Relaxed point defects in Zr7N8 (P-1)

Each is one defect in a periodic cell, named by the atoms that it adds and removes. Nearby atoms may have rearranged, and its site needn't be the most stable one. Unless it was free, the lattice is the bulk crystal's, which may come from another functional.

S in place of one N atom (N39SZr35), relaxed in r2SCAN:
75
Lattice="4.6391 -5.8349 6.1711 7.4571 0.3177 -6.1756 0.8671 4.8729 12.3487" pbc="T T T"
N 4.542 0.787 -1.891
N 7.51 -0.667 -1.053
Zr 8.28 1.418 -0.827
Zr 12.092 -5.51 -0.001
Zr 5.578 -0.022 0.024
N 7.432 -3.456 0.397
N 6.504 2.049 0.401
Zr 2.882 -1.408 0.842
Zr 8.477 -1.42 0.836
N 10.17 -4.856 1.058
N 3.665 0.669 1.07
N 9.239 0.656 1.076
Zr 5.6 -2.836 1.606
N 0.998 -0.835 1.894
N 6.603 -0.848 1.898
Zr 8.309 -4.345 2.305
Zr 1.844 1.154 2.322
Zr 7.4 1.176 2.33
N 9.245 -2.358 2.683
N 3.686 -2.294 2.704
N 8.312 3.215 2.694
N 6.53 -3.535 3.479
N 5.602 1.977 3.473
Zr 1.884 -1.5 3.857
Zr 7.463 -1.513 3.861
N 2.698 0.514 4.303
N 8.227 0.533 4.319
Zr 10.145 -3.196 4.545
Zr 4.614 -2.992 4.578
Zr 3.694 2.512 4.591
Zr 9.247 2.531 4.597
S 11.018 -0.875 4.78
N 5.612 -0.992 5.099
Zr 7.301 -4.437 5.346
Zr 6.361 1.093 5.339
N 2.785 -2.382 5.782
N 8.358 -2.401 5.767
N 7.403 3.144 5.777
Zr 3.698 -0.328 6.185
Zr 9.135 -0.272 6.306
N 5.545 -3.793 6.573
N 4.607 1.73 6.583
N 10.166 1.754 6.592
Zr 6.55 -1.777 6.966
Zr 5.63 3.774 6.999
N 7.317 0.358 7.263
Zr 9.291 -3.177 7.747
Zr 3.724 -3.178 7.774
Zr 2.768 2.338 7.766
Zr 8.338 2.39 7.785
N 4.722 -1.173 8.035
N 10.278 -1.164 8.042
Zr 5.519 0.854 8.507
Zr 11.09 0.866 8.496
N 7.424 -2.637 8.84
N 6.424 2.903 8.875
N 4.673 -3.867 9.649
N 3.704 1.684 9.661
N 9.285 1.67 9.657
Zr 5.756 -1.855 9.937
Zr 11.137 -1.818 10.017
Zr 4.613 3.692 10.012
N 6.4 0.218 10.469
N 11.95 0.2 10.469
Zr 7.391 2.23 10.754
N 9.308 -1.311 11.276
N 2.766 4.202 11.288
Zr 10.073 0.767 11.518
Zr 4.583 0.96 11.569
N 6.495 -2.702 11.951
N 5.558 2.856 11.963
Zr 7.383 -0.643 12.337
Zr 4.73 -2.068 13.208
N 5.468 0.023 13.412
N 8.389 -1.495 14.214
